Relaxed crystal structures

Ce3EuErN5 (R-3m), relaxed in r2SCAN:
{"group": "R-3m", "cell": {"a": 3.552, "c": 87.183}, "sites": [["Ce", "6c", 0, 0, 0.0484], ["Ce", "6c", 0, 0, 0.1497], ["Ce", "6c", 0, 0, 0.4488], ["Eu", "6c", 0, 0, 0.2514], ["Er", "6c", 0, 0, 0.3488], ["N", "3a", 0, 0, 0], ["N", "3b", 0, 0, 0.5], ["N", "6c", 0, 0, 0.1005], ["N", "6c", 0, 0, 0.2006], ["N", "6c", 0, 0, 0.302], ["N", "6c", 0, 0, 0.3966]]}

Ce3EuErN5 (Cm), relaxed in r2SCAN:
{"group": "Cm", "cell": {"a": 11.818, "b": 3.554, "c": 8.701, "beta": 119.66}, "sites": [["Eu", "2a", 0, 0, 0], ["Er", "2a", 0.2017, 0, 0.8023], ["Ce", "2a", 0.4042, 0, 0.6088], ["Ce", "2a", 0.6016, 0, 0.4035], ["Ce", "2a", 0.7978, 0, 0.1942], ["N", "2a", 0.0053, 0, 0.5094], ["N", "2a", 0.2066, 0, 0.312], ["N", "2a", 0.3887, 0, 0.1002], ["N", "2a", 0.61, 0, 0.8936], ["N", "2a", 0.7954, 0, 0.6943]]}

Ce3EuErN5 (R3m), relaxed in r2SCAN:
{"group": "R3m", "cell": {"a": 3.553, "c": 43.594}, "sites": [["Eu", "3a", 0, 0, 0], ["Ce", "3a", 0, 0, 0.4005], ["Er", "3a", 0, 0, 0.7994], ["Ce", "3a", 0, 0, 0.1978], ["Ce", "3a", 0, 0, 0.5996], ["N", "3a", 0, 0, 0.7042], ["N", "3a", 0, 0, 0.1012], ["N", "3a", 0, 0, 0.4972], ["N", "3a", 0, 0, 0.8981], ["N", "3a", 0, 0, 0.2964]]}

Ce3EuErN5 (P21/m), relaxed in r2SCAN:
{"group": "P2_1/m", "cell": {"a": 6.186, "b": 3.552, "c": 14.59, "beta": 97.91}, "sites": [["Ce", "2e", 0.2488, 0.25, 0.0005], ["Eu", "2e", 0.6501, 0.25, 0.1988], ["Ce", "2e", 0.0503, 0.25, 0.3966], ["Ce", "2e", 0.4513, 0.25, 0.6028], ["Er", "2e", 0.8495, 0.25, 0.8011], ["N", "2e", 0.966, 0.25, 0.0991], ["N", "2e", 0.336, 0.25, 0.2975], ["N", "2e", 0.7449, 0.25, 0.499], ["N", "2e", 0.1328, 0.25, 0.6978], ["N", "2e", 0.5701, 0.25, 0.9064]]}

Ce3EuErN5 (C2/m), relaxed in r2SCAN:
{"group": "C2/m", "cell": {"a": 25.248, "b": 3.553, "c": 7.149, "beta": 98.15}, "sites": [["Ce", "2a", 0, 0, 0], ["Ce", "2c", 0, 0, 0.5], ["Eu", "4i", 0.5991, 0, 0.2993], ["Er", "4i", 0.5992, 0, 0.7996], ["Ce", "4i", 0.1979, 0, 0.0981], ["Ce", "4i", 0.198, 0, 0.5992], ["N", "4i", 0.4963, 0, 0.2481], ["N", "4i", 0.1003, 0, 0.0351], ["N", "4i", 0.0998, 0, 0.5651], ["N", "4i", 0.7023, 0, 0.3502], ["N", "4i", 0.6977, 0, 0.849]]}

Ce3EuErN5 (P-3m1), relaxed in r2SCAN:
{"group": "P-3m1", "cell": {"a": 3.55, "c": 87.205}, "sites": [["N", "1a", 0, 0, 0], ["Er", "2d", "1/3", "2/3", 0.0156], ["N", "2d", "1/3", "2/3", 0.9686], ["Er", "2c", 0, 0, 0.0467], ["N", "2d", "1/3", "2/3", 0.0627], ["Er", "2d", "1/3", "2/3", 0.9222], ["N", "2c", 0, 0, 0.094], ["Ce", "2d", "1/3", "2/3", 0.1108], ["N", "2d", "1/3", "2/3", 0.8744], ["Eu", "2c", 0, 0, 0.1445], ["N", "2d", "1/3", "2/3", 0.1629], ["Ce", "2d", "1/3", "2/3", 0.822], ["N", "2c", 0, 0, 0.1952], ["Ce", "2d", "1/3", "2/3", 0.2121], ["N", "2d", "1/3", "2/3", 0.771], ["Ce", "2c", 0, 0, 0.2463], ["N", "2d", "1/3", "2/3", 0.2613], ["Eu", "2d", "1/3", "2/3", 0.7201], ["N", "2c", 0, 0, 0.2985], ["Ce", "2d", "1/3", "2/3", 0.3134], ["N", "2d", "1/3", "2/3", 0.6693], ["Ce", "2c", 0, 0, 0.3476], ["N", "2d", "1/3", "2/3", 0.3645], ["Ce", "2d", "1/3", "2/3", 0.6182], ["N", "2c", 0, 0, 0.3967], ["Eu", "2d", "1/3", "2/3", 0.4153], ["N", "2d", "1/3", "2/3", 0.5661], ["Ce", "2c", 0, 0, 0.4489], ["N", "2d", "1/3", "2/3", 0.4661], ["Ce", "2d", "1/3", "2/3", 0.5169], ["N", "1b", 0, 0, 0.5]]}

Ce3EuErN5 (P21/m), relaxed in r2SCAN:
{"group": "P2_1/m", "cell": {"a": 6.142, "b": 3.552, "c": 29.365, "beta": 97.95}, "sites": [["Er", "2e", 0.4474, 0.25, 0.0465], ["Ce", "2e", 0.8466, 0.25, 0.1446], ["Eu", "2e", 0.2475, 0.25, 0.2461], ["Ce", "2e", 0.6474, 0.25, 0.3481], ["Ce", "2e", 0.0514, 0.25, 0.4496], ["Eu", "2e", 0.4507, 0.25, 0.5502], ["Ce", "2e", 0.8502, 0.25, 0.6527], ["Ce", "2e", 0.253, 0.25, 0.7537], ["Ce", "2e", 0.6544, 0.25, 0.8551], ["Er", "2e", 0.0524, 0.25, 0.9537], ["N", "2e", 0.7506, 0.25, 0.0001], ["N", "2e", 0.1465, 0.25, 0.0942], ["N", "2e", 0.5551, 0.25, 0.1939], ["N", "2e", 0.9359, 0.25, 0.2975], ["N", "2e", 0.3366, 0.25, 0.395], ["N", "2e", 0.7752, 0.25, 0.5021], ["N", "2e", 0.1403, 0.25, 0.6028], ["N", "2e", 0.5369, 0.25, 0.6997], ["N", "2e", 0.966, 0.25, 0.8081], ["N", "2e", 0.3552, 0.25, 0.9061]]}

Ce3EuErN5 (Cm), relaxed in r2SCAN:
{"group": "Im", "cell": {"a": 7.949, "b": 5.029, "c": 7.938, "beta": 89.8}, "sites": [["Eu", "2a", 0, 0, 0], ["Er", "2a", 0.4004, 0, 0.2011], ["Ce", "2a", 0.7976, 0, 0.4022], ["Ce", "2a", 0.6026, 0, 0.8005], ["Ce", "2a", 0.2003, 0, 0.601], ["N", "2a", 0.5009, 0, 0.4957], ["N", "2a", 0.8954, 0, 0.6902], ["N", "2a", 0.3109, 0, 0.9021], ["N", "2a", 0.1116, 0, 0.3104], ["N", "2a", 0.6859, 0, 0.1058]]}

Ce3EuErN5 (P-1), relaxed in r2SCAN:
{"group": "P-1", "cell": {"a": 6.143, "b": 7.111, "c": 7.941, "alpha": 77.37, "beta": 104.84, "gamma": 106.71}, "sites": [["Ce", "2i", 0.3012, 0.0521, 0.0985], ["Eu", "2i", 0.8998, 0.151, 0.2986], ["Ce", "2i", 0.4977, 0.2507, 0.499], ["Ce", "2i", 0.101, 0.3528, 0.7031], ["Er", "2i", 0.7014, 0.4506, 0.9027], ["N", "2i", 0.7871, 0.0543, 0.6082], ["N", "2i", 0.4129, 0.1618, 0.8063], ["N", "2i", 0.0055, 0.2619, -0.0105], ["N", "2i", 0.5881, 0.3571, 0.1922], ["N", "2i", 0.2086, 0.4611, 0.3973]]}

Ce3EuErN5 (P-1), relaxed in r2SCAN:
{"group": "P-1", "cell": {"a": 6.154, "b": 6.146, "c": 9.404, "alpha": 109.01, "beta": 102.51, "gamma": 99.53}, "sites": [["Ce", "1a", 0, 0, 0], ["Eu", "2i", 0.5006, 0.8018, 0.1007], ["Ce", "2i", -0.0018, 0.602, 0.2026], ["Ce", "2i", 0.5032, 0.4004, 0.3003], ["Er", "2i", -0.0004, 0.2, 0.4013], ["Ce", "1f", 0.5, 0, 0.5], ["N", "2i", 0.2336, 0.3919, 0.0538], ["N", "2i", 0.7669, 0.2173, 0.1641], ["N", "2i", 0.2412, 0.0117, 0.258], ["N", "2i", 0.7611, 0.8035, 0.3596], ["N", "2i", 0.2463, 0.6023, 0.453]]}

Ce3EuErN5 (C2/m), relaxed in r2SCAN:
{"group": "C2/m", "cell": {"a": 18.506, "b": 3.558, "c": 10.029, "beta": 105.76}, "sites": [["Ce", "2a", 0, 0, 0], ["Ce", "2c", 0, 0, 0.5], ["Eu", "4i", 0.5983, 0, 0.2987], ["Er", "4i", 0.5985, 0, 0.7996], ["Ce", "4i", 0.1996, 0, 0.0989], ["Ce", "4i", 0.1991, 0, 0.6003], ["N", "4i", 0.9922, 0, 0.2462], ["N", "4i", 0.5998, 0, 0.0402], ["N", "4i", 0.5984, 0, 0.5592], ["N", "4i", 0.2078, 0, 0.3531], ["N", "4i", 0.2002, 0, 0.8504]]}

Ce3EuErN5 (P-3m1), relaxed in r2SCAN:
{"group": "P-3m1", "cell": {"a": 3.544, "c": 29.117}, "sites": [["N", "1a", 0, 0, 0], ["Er", "2d", "1/3", "2/3", 0.0464], ["N", "2d", "1/3", "2/3", 0.9061], ["Ce", "2c", 0, 0, 0.1451], ["N", "2d", "1/3", "2/3", 0.1889], ["Eu", "2d", "1/3", "2/3", 0.754], ["N", "2d", "1/3", "2/3", 0.3027], ["Ce", "2c", 0, 0, 0.3467], ["N", "2d", "1/3", "2/3", 0.6015], ["Ce", "2d", "1/3", "2/3", 0.4493], ["N", "1b", 0, 0, 0.5]]}

Ce3EuErN5 (P-1), relaxed in r2SCAN:
{"group": "P-1", "cell": {"a": 6.147, "b": 7.109, "c": 7.96, "alpha": 103.12, "beta": 97.39, "gamma": 106.7}, "sites": [["Ce", "1a", 0, 0, 0], ["Er", "2i", 0.2011, 0.9017, 0.4012], ["Eu", "2i", 0.3998, 0.8007, 0.799], ["Ce", "2i", 0.6003, 0.7068, 0.2031], ["Ce", "2i", 0.8011, 0.6017, 0.5974], ["Ce", "1c", 0, 0.5, 0], ["N", "2i", 0.0887, 0.9537, 0.6944], ["N", "2i", 0.2885, 0.8426, 0.1105], ["N", "2i", 0.5054, 0.7546, 0.4899], ["N", "2i", 0.7099, 0.6468, 0.9018], ["N", "2i", 0.9135, 0.5652, 0.3098]]}
